Relaxed structures from a DFT study of interstitial F at the 30° Shockley partial in Ge (Fd-3m)

They can include metastable forms and reference structures, such as a clean host or a free molecule. Learned potentials proposed many of the starting structures, and made any amorphous part.

The defect in the dipole's cell (FGe576), relaxed in r2SCAN:
577
Lattice="21.4749 -19.7064 0.976 20.3655 19.7064 -0.8394 0 0 16.0607" pbc="T T T"
Ge 12.513 9.424 -0.338
Ge 28.773 10.251 -0.28
Ge 17.224 6.145 -0.164
Ge 26.497 6.959 -0.189
Ge 19.524 9.418 -0.151
Ge 26.473 9.41 -0.199
Ge 14.852 10.238 -0.217
Ge 14.876 12.709 -0.194
Ge 21.945 2.86 -0.053
Ge 17.28 3.686 -0.094
Ge 24.25 3.682 -0.08
Ge 24.191 6.138 -0.136
Ge 19.546 6.958 -0.135
Ge 21.845 10.233 -0.147
Ge 21.851 12.694 -0.117
Ge 17.216 13.519 -0.127
Ge 24.166 13.513 -0.145
Ge 24.204 15.971 -0.077
Ge 17.275 15.982 -0.043
Ge 19.616 16.809 -0.025
Ge 19.748 -0.417 0.087
Ge 15.199 0.404 0.073
Ge 22.048 0.403 0.064
Ge 12.934 -0.429 0.154
Ge 12.97 -2.901 0.287
Ge 26.898 -2.864 0.264
Ge 29.322 -6.96 0.425
Ge 10.748 -6.303 0.46
Ge 31.648 -6.102 0.529
Ge 10.74 -3.896 0.459
Ge 31.661 -3.617 0.458
Ge 8.41 -7.023 0.584
Ge 6.14 -2.894 0.701
Ge 34.025 -2.886 0.87
Ge 6.204 -0.409 0.876
Ge 3.947 0.429 0.976
Ge 33.939 -0.43 1.062
Ge 41.295 -0.426 1.113
Ge 39.009 0.408 1.192
Ge 4.232 2.887 1.204
Ge 6.601 3.688 1.281
Ge 6.648 6.155 1.369
Ge 34.575 3.757 1.521
Ge 34.585 6.197 1.543
Ge 8.997 6.941 1.58
Ge 11.347 10.271 1.641
Ge 32.265 2.985 1.737
Ge 13.711 6.137 1.746
Ge 29.963 7.005 1.674
Ge 29.945 9.445 1.696
Ge 9.6 -0.653 1.793
Ge 11.434 2.811 1.753
Ge 13.755 3.671 1.832
Ge 27.67 6.15 1.807
Ge 16.04 6.959 1.827
Ge 16.027 9.424 1.805
Ge 25.314 10.226 1.818
Ge 25.313 12.677 1.843
Ge 18.459 2.862 1.938
Ge 25.424 2.863 1.928
Ge 20.773 3.679 1.943
Ge 27.719 3.695 1.863
Ge 20.714 6.137 1.882
Ge 23.027 6.953 1.872
Ge 23.002 9.409 1.857
Ge 18.357 10.238 1.853
Ge 18.372 12.701 1.884
Ge 20.699 13.518 1.9
Ge 30.079 -0.383 2.034
Ge 25.561 0.406 2.018
Ge 20.751 15.978 1.977
Ge 23.074 16.807 1.955
Ge 16.287 -0.42 2.134
Ge 23.258 -0.417 2.061
Ge 11.748 0.384 2.134
Ge 18.587 0.407 2.092
Ge 18.763 -16.821 2.201
Ge 21.083 -15.988 2.174
Ge 21.072 -3.69 2.209
Ge 16.422 -2.877 2.226
Ge 23.385 -2.873 2.213
Ge 21.139 -13.528 2.252
Ge 16.525 -12.691 2.311
Ge 23.465 -12.709 2.265
Ge 16.527 -10.24 2.335
Ge 23.483 -10.246 2.298
Ge 18.838 -9.421 2.295
Ge 25.811 -9.432 2.344
Ge 18.815 -6.965 2.281
Ge 25.801 -6.968 2.324
Ge 14.173 -6.167 2.348
Ge 21.128 -6.147 2.269
Ge 14.129 -3.711 2.292
Ge 28.092 -3.678 2.318
Ge 28.128 -6.145 2.404
Ge 9.582 -3.01 2.433
Ge 30.411 -2.812 2.39
Ge 30.493 -10.279 2.51
Ge 11.897 -9.463 2.458
Ge 11.882 -7.024 2.48
Ge 32.207 0.648 2.451
Ge 32.841 -6.949 2.569
Ge 7.255 -6.217 2.61
Ge 7.276 -3.778 2.654
Ge 35.189 -6.154 2.777
Ge 7.579 0.376 2.801
Ge 35.243 -3.685 2.867
Ge 37.607 -2.876 2.945
Ge 2.834 -0.426 2.977
Ge 0.549 0.415 3.04
Ge 35.551 0.373 3.108
Ge 37.843 -0.413 3.178
Ge 7.801 2.824 3.271
Ge 35.708 2.839 3.465
Ge 10.176 6.081 3.624
Ge 33.432 7.008 3.571
Ge 10.172 3.585 3.686
Ge 31.104 3.884 3.703
Ge 31.094 6.29 3.699
Ge 12.511 6.939 3.726
Ge 12.514 9.424 3.678
Ge 28.79 10.236 3.734
Ge 26.508 6.965 3.822
Ge 26.479 9.417 3.815
Ge 14.851 10.243 3.8
Ge 14.869 12.716 3.824
Ge 14.95 2.854 3.884
Ge 28.874 2.885 3.872
Ge 17.273 3.678 3.924
Ge 24.257 3.681 3.933
Ge 17.217 6.14 3.852
Ge 24.201 6.138 3.876
Ge 19.541 6.955 3.88
Ge 19.524 9.416 3.863
Ge 21.844 10.234 3.867
Ge 21.858 12.695 3.895
Ge 17.209 13.524 3.893
Ge 24.177 13.514 3.868
Ge 24.226 15.974 3.933
Ge 28.895 0.413 4.012
Ge 21.953 2.861 3.96
Ge 17.265 15.988 3.976
Ge 19.603 16.81 3.998
Ge 19.796 -0.414 4.088
Ge 26.633 -0.417 4.09
Ge 15.074 0.401 4.122
Ge 22.096 0.405 4.065
Ge 22.219 -16.818 4.175
Ge 17.626 -15.982 4.229
Ge 24.558 -15.987 4.195
Ge 17.596 -3.696 4.233
Ge 24.563 -3.696 4.246
Ge 19.899 -2.871 4.205
Ge 12.767 -0.455 4.232
Ge 17.674 -13.527 4.298
Ge 24.621 -13.525 4.277
Ge 19.986 -12.702 4.267
Ge 26.96 -12.714 4.342
Ge 19.996 -10.243 4.299
Ge 22.315 -9.426 4.302
Ge 15.346 -6.973 4.343
Ge 22.295 -6.967 4.287
Ge 17.652 -6.151 4.289
Ge 24.616 -6.154 4.315
Ge 12.971 -2.903 4.309
Ge 26.878 -2.865 4.285
Ge 13.069 -10.267 4.435
Ge 26.988 -10.243 4.366
Ge 15.368 -9.424 4.352
Ge 29.337 -6.946 4.438
Ge 29.327 -9.43 4.488
Ge 10.7 -6.174 4.484
Ge 31.674 -6.088 4.535
Ge 10.683 -3.711 4.491
Ge 31.69 -3.592 4.467
Ge 8.406 -7.023 4.6
Ge 6.185 -2.925 4.706
Ge 6.403 -0.458 4.822
Ge 34.077 -2.833 4.867
Ge 4.102 0.408 4.94
Ge 32.319 0.637 4.978
Ge 34.491 -0.399 5.195
Ge 41.224 -0.424 5.168
Ge 38.934 0.414 5.237
Ge 4.256 2.878 5.207
Ge 6.616 3.68 5.276
Ge 6.658 6.151 5.373
Ge 34.595 3.775 5.473
Ge 32.296 2.996 5.615
Ge 34.594 6.209 5.554
Ge 9.003 6.941 5.59
Ge 29.953 7.019 5.743
Ge 29.942 9.455 5.74
Ge 11.346 10.275 5.655
Ge 11.403 2.793 5.783
Ge 13.701 6.124 5.766
Ge 27.662 6.157 5.83
Ge 16.033 6.951 5.843
Ge 16.026 9.418 5.817
Ge 25.313 10.223 5.834
Ge 30.26 -0.366 5.941
Ge 18.464 2.863 5.95
Ge 13.738 3.652 5.852
Ge 27.708 3.702 5.873
Ge 20.716 6.138 5.894
Ge 23.029 6.953 5.882
Ge 23.001 9.408 5.87
Ge 18.357 10.233 5.866
Ge 18.377 12.696 5.894
Ge 25.307 12.673 5.864
Ge 20.704 13.517 5.91
Ge 25.415 2.866 5.953
Ge 20.776 3.68 5.955
Ge 20.761 15.978 5.983
Ge 23.087 16.808 5.961
Ge 16.325 -0.421 6.099
Ge 23.22 -0.418 6.113
Ge 18.615 0.408 6.073
Ge 25.508 0.41 6.09
Ge 18.753 -16.819 6.22
Ge 21.076 -15.986 6.196
Ge 21.067 -3.691 6.228
Ge 16.427 -2.878 6.232
Ge 23.378 -2.873 6.232
Ge 21.135 -13.526 6.269
Ge 16.533 -12.684 6.318
Ge 23.46 -12.702 6.284
Ge 23.483 -10.24 6.314
Ge 18.839 -9.419 6.312
Ge 18.813 -6.964 6.301
Ge 25.808 -6.959 6.338
Ge 21.125 -6.148 6.288
Ge 14.135 -3.714 6.313
Ge 28.106 -3.661 6.329
Ge 11.575 0.357 6.256
Ge 16.529 -10.235 6.35
Ge 11.897 -9.464 6.446
Ge 25.814 -9.425 6.362
Ge 11.886 -7.027 6.443
Ge 14.179 -6.169 6.356
Ge 28.14 -6.133 6.415
Ge 30.44 -2.803 6.397
Ge 30.495 -10.279 6.524
Ge 32.837 -6.944 6.589
Ge 7.247 -6.224 6.632
Ge 9.549 -2.999 6.582
Ge 7.254 -3.787 6.703
Ge 35.182 -6.152 6.802
Ge 35.219 -3.679 6.894
Ge 2.903 -0.424 6.932
Ge 7.394 0.414 6.925
Ge 37.582 -2.881 6.969
Ge 0.617 0.417 7.004
Ge 37.742 -0.411 7.235
Ge 9.53 -0.647 7.257
Ge 35.436 0.443 7.328
Ge 7.765 2.847 7.305
Ge 35.655 2.91 7.474
Ge 10.167 6.086 7.643
Ge 33.434 7.012 7.583
Ge 10.154 3.592 7.708
Ge 31.159 3.707 7.698
Ge 31.138 6.167 7.703
Ge 12.505 6.94 7.741
Ge 12.514 9.424 7.691
Ge 26.495 6.961 7.842
Ge 26.472 9.412 7.832
Ge 14.853 10.237 7.811
Ge 28.771 10.254 7.752
Ge 14.878 12.709 7.833
Ge 14.965 2.853 7.896
Ge 28.872 2.892 7.877
Ge 17.28 3.685 7.936
Ge 17.225 6.144 7.866
Ge 24.189 6.139 7.895
Ge 19.547 6.958 7.895
Ge 19.525 9.418 7.879
Ge 21.845 10.233 7.883
Ge 21.851 12.694 7.913
Ge 17.218 13.518 7.901
Ge 24.167 13.513 7.885
Ge 29.071 0.442 7.96
Ge 21.943 2.86 7.978
Ge 24.247 3.684 7.952
Ge 17.278 15.981 7.981
Ge 24.205 15.971 7.954
Ge 19.619 16.809 8.005
Ge 19.744 -0.416 8.119
Ge 26.764 -0.41 8.065
Ge 15.2 0.404 8.104
Ge 22.041 0.404 8.097
Ge 22.236 -16.817 8.182
Ge 17.613 -15.986 8.247
Ge 24.573 -15.989 8.199
Ge 19.89 -2.872 8.223
Ge 12.935 -0.43 8.184
Ge 17.662 -13.526 8.315
Ge 24.628 -13.527 8.284
Ge 19.98 -12.705 8.285
Ge 19.996 -10.245 8.315
Ge 22.316 -9.425 8.318
Ge 22.301 -6.965 8.301
Ge 17.641 -6.15 8.307
Ge 24.624 -6.149 8.328
Ge 17.587 -3.693 8.251
Ge 24.57 -3.688 8.258
Ge 12.97 -2.901 8.317
Ge 26.893 -2.863 8.298
Ge 26.968 -12.721 8.351
Ge 26.99 -10.249 8.38
Ge 15.362 -9.429 8.368
Ge 15.335 -6.978 8.362
Ge 13.051 -10.247 8.451
Ge 29.326 -9.431 8.502
Ge 29.33 -6.947 8.455
Ge 10.748 -6.303 8.491
Ge 10.741 -3.896 8.489
Ge 31.669 -3.591 8.495
Ge 8.409 -7.022 8.615
Ge 31.665 -6.088 8.557
Ge 6.142 -2.895 8.731
Ge 34.04 -2.829 8.902
Ge 6.206 -0.409 8.906
Ge 3.949 0.429 9.006
Ge 41.299 -0.425 9.136
Ge 39.015 0.415 9.199
Ge 4.233 2.887 9.235
Ge 6.602 3.689 9.312
Ge 34.259 -0.377 9.351
Ge 6.649 6.156 9.399
Ge 34.565 3.766 9.527
Ge 34.585 6.204 9.572
Ge 8.998 6.941 9.61
Ge 29.959 7.011 9.709
Ge 29.943 9.449 9.729
Ge 11.347 10.27 9.67
Ge 9.6 -0.653 9.824
Ge 11.435 2.81 9.784
Ge 32.259 2.999 9.75
Ge 13.712 6.137 9.776
Ge 27.668 6.153 9.837
Ge 16.028 9.422 9.833
Ge 25.314 10.227 9.849
Ge 13.755 3.671 9.862
Ge 27.716 3.699 9.894
Ge 20.713 6.138 9.913
Ge 16.041 6.958 9.856
Ge 23.027 6.954 9.903
Ge 23.002 9.41 9.888
Ge 18.357 10.237 9.882
Ge 18.372 12.701 9.914
Ge 25.312 12.678 9.874
Ge 20.699 13.518 9.93
Ge 18.459 2.863 9.969
Ge 25.421 2.865 9.959
Ge 20.772 3.68 9.974
Ge 20.751 15.978 10.007
Ge 23.074 16.807 9.985
Ge 23.252 -0.417 10.092
Ge 30.094 -0.386 10.055
Ge 18.586 0.407 10.124
Ge 25.552 0.408 10.052
Ge 18.765 -16.818 10.226
Ge 21.086 -15.987 10.203
Ge 21.07 -3.69 10.24
Ge 23.383 -2.872 10.244
Ge 16.286 -0.42 10.166
Ge 11.749 0.384 10.164
Ge 21.14 -13.527 10.281
Ge 16.526 -12.689 10.339
Ge 23.465 -12.709 10.295
Ge 23.483 -10.246 10.328
Ge 18.838 -9.421 10.325
Ge 18.815 -6.965 10.311
Ge 21.128 -6.147 10.3
Ge 14.129 -3.711 10.323
Ge 16.422 -2.876 10.257
Ge 16.526 -10.238 10.365
Ge 25.812 -9.431 10.375
Ge 25.802 -6.967 10.354
Ge 14.173 -6.166 10.379
Ge 28.13 -6.144 10.435
Ge 28.089 -3.678 10.35
Ge 30.409 -2.815 10.429
Ge 32.249 0.646 10.392
Ge 30.494 -10.278 10.54
Ge 11.897 -9.461 10.49
Ge 11.882 -7.022 10.512
Ge 9.582 -3.01 10.463
Ge 32.842 -6.949 10.6
Ge 7.254 -6.217 10.642
Ge 7.277 -3.778 10.685
Ge 35.191 -6.162 10.806
Ge 7.579 0.376 10.832
Ge 35.234 -3.694 10.897
Ge 37.604 -2.895 10.973
Ge 2.833 -0.426 11.006
Ge 0.549 0.416 11.067
Ge 37.896 -0.436 11.196
Ge 35.638 0.395 11.272
Ge 7.801 2.824 11.301
Ge 35.699 2.879 11.48
Ge 33.432 7.006 11.602
Ge 10.172 3.584 11.716
Ge 31.105 3.877 11.731
Ge 10.176 6.081 11.654
Ge 31.094 6.284 11.727
Ge 12.514 9.423 11.708
Ge 12.511 6.938 11.755
Ge 26.478 9.417 11.846
Ge 14.852 10.238 11.828
Ge 28.789 10.235 11.767
Ge 14.949 2.854 11.915
Ge 28.873 2.882 11.898
Ge 17.217 6.14 11.883
Ge 24.201 6.138 11.907
Ge 19.54 6.956 11.911
Ge 26.508 6.965 11.854
Ge 19.523 9.417 11.894
Ge 21.844 10.234 11.898
Ge 14.871 12.709 11.853
Ge 21.858 12.695 11.926
Ge 17.21 13.519 11.924
Ge 24.177 13.514 11.898
Ge 28.914 0.411 12.046
Ge 21.953 2.862 11.991
Ge 17.272 3.679 11.955
Ge 24.257 3.681 11.965
Ge 17.261 15.982 12.012
Ge 24.225 15.974 11.964
Ge 19.6 16.807 12.029
Ge 19.796 -0.414 12.12
Ge 26.645 -0.414 12.109
Ge 22.095 0.406 12.098
Ge 22.219 -16.818 12.205
Ge 24.559 -15.987 12.226
Ge 19.899 -2.871 12.236
Ge 15.074 0.401 12.153
Ge 17.633 -15.984 12.258
Ge 17.672 -13.526 12.328
Ge 24.621 -13.525 12.307
Ge 19.986 -12.704 12.298
Ge 19.995 -10.244 12.329
Ge 22.315 -9.427 12.332
Ge 22.295 -6.968 12.317
Ge 17.652 -6.151 12.32
Ge 24.616 -6.154 12.345
Ge 17.596 -3.696 12.264
Ge 24.563 -3.695 12.275
Ge 12.971 -2.903 12.34
Ge 26.878 -2.863 12.317
Ge 12.766 -0.455 12.263
Ge 26.96 -12.714 12.372
Ge 26.988 -10.244 12.397
Ge 15.368 -9.424 12.383
Ge 15.346 -6.973 12.374
Ge 13.069 -10.268 12.465
Ge 29.327 -9.431 12.518
Ge 29.337 -6.947 12.47
Ge 10.7 -6.173 12.516
Ge 10.683 -3.71 12.522
Ge 31.688 -3.597 12.504
Ge 8.406 -7.023 12.632
Ge 31.675 -6.092 12.568
Ge 6.184 -2.924 12.737
Ge 34.077 -2.844 12.9
Ge 6.401 -0.458 12.853
Ge 4.099 0.408 12.971
Ge 32.328 0.62 12.951
Ge 41.227 -0.426 13.197
Ge 4.255 2.877 13.238
Ge 34.476 -0.415 13.26
Ge 38.94 0.411 13.276
Ge 6.615 3.679 13.306
Ge 6.657 6.149 13.403
Ge 34.59 3.765 13.515
Ge 32.296 2.97 13.636
Ge 34.594 6.203 13.584
Ge 9.002 6.939 13.62
Ge 11.344 10.271 13.685
Ge 11.403 2.793 13.814
Ge 13.7 6.125 13.797
Ge 29.958 7.01 13.775
Ge 16.025 9.418 13.849
Ge 29.944 9.448 13.771
Ge 13.737 3.653 13.883
Ge 27.713 3.7 13.903
Ge 20.716 6.138 13.925
Ge 27.664 6.154 13.86
Ge 16.033 6.951 13.874
Ge 23.029 6.953 13.913
Ge 23.001 9.408 13.901
Ge 18.356 10.232 13.897
Ge 25.313 10.223 13.865
Ge 18.376 12.696 13.927
Ge 25.307 12.673 13.895
Ge 20.703 13.516 13.941
Ge 30.295 -0.371 13.964
Ge 18.464 2.863 13.981
Ge 25.419 2.865 13.982
Ge 20.776 3.68 13.986
Ge 20.759 15.977 14.015
Ge 23.084 16.808 13.991
Ge 16.325 -0.421 14.13
Ge 23.229 -0.418 14.14
Ge 18.616 0.408 14.105
Ge 25.521 0.408 14.116
Ge 21.075 -15.987 14.227
Ge 18.751 -16.82 14.254
Ge 21.134 -13.526 14.3
Ge 16.532 -12.688 14.35
Ge 23.46 -12.704 14.314
Ge 23.482 -10.241 14.344
Ge 18.839 -9.42 14.342
Ge 18.813 -6.965 14.331
Ge 21.126 -6.148 14.318
Ge 14.135 -3.714 14.344
Ge 21.068 -3.691 14.258
Ge 16.427 -2.878 14.263
Ge 23.38 -2.874 14.263
Ge 11.574 0.358 14.287
Ge 16.528 -10.237 14.38
Ge 25.813 -9.427 14.392
Ge 25.808 -6.961 14.367
Ge 14.179 -6.169 14.386
Ge 28.139 -6.135 14.445
Ge 28.112 -3.662 14.356
Ge 30.445 -2.804 14.433
Ge 11.898 -9.466 14.476
Ge 11.886 -7.029 14.474
Ge 30.493 -10.282 14.555
Ge 32.833 -6.95 14.624
Ge 9.548 -2.999 14.612
Ge 7.247 -6.223 14.663
Ge 7.253 -3.786 14.734
Ge 35.182 -6.165 14.828
Ge 35.216 -3.699 14.925
Ge 37.577 -2.887 15.003
Ge 2.899 -0.423 14.963
Ge 0.611 0.415 15.039
Ge 7.392 0.414 14.955
Ge 9.529 -0.646 15.287
Ge 37.753 -0.418 15.277
Ge 7.764 2.847 15.335
Ge 35.459 0.439 15.37
Ge 35.656 2.906 15.518
Ge 33.435 7.005 15.615
Ge 10.153 3.592 15.738
Ge 31.169 3.682 15.732
Ge 10.166 6.086 15.674
Ge 31.144 6.148 15.733
F 32.529 -0.458 15.772
Ge 12.505 6.94 15.772
Ge 14.964 2.854 15.926
Ge 28.875 2.885 15.907
Ge 29.094 0.439 15.981
Ge 26.781 -0.409 16.091
Ge 22.233 -16.819 16.213
Ge 24.57 -15.991 16.23
Ge 17.611 -15.986 16.282
Ge 17.664 -13.527 16.348
Ge 24.625 -13.53 16.315
Ge 19.98 -12.705 16.316
Ge 19.997 -10.245 16.345
Ge 22.316 -9.425 16.348
Ge 22.302 -6.964 16.331
Ge 17.641 -6.151 16.337
Ge 17.587 -3.693 16.281
Ge 24.574 -3.687 16.288
Ge 19.891 -2.873 16.253
Ge 26.964 -12.726 16.381
Ge 26.985 -10.255 16.41
Ge 15.362 -9.431 16.399
Ge 15.335 -6.979 16.392
Ge 24.625 -6.148 16.358
Ge 13.052 -10.252 16.48
Ge 29.32 -9.44 16.533
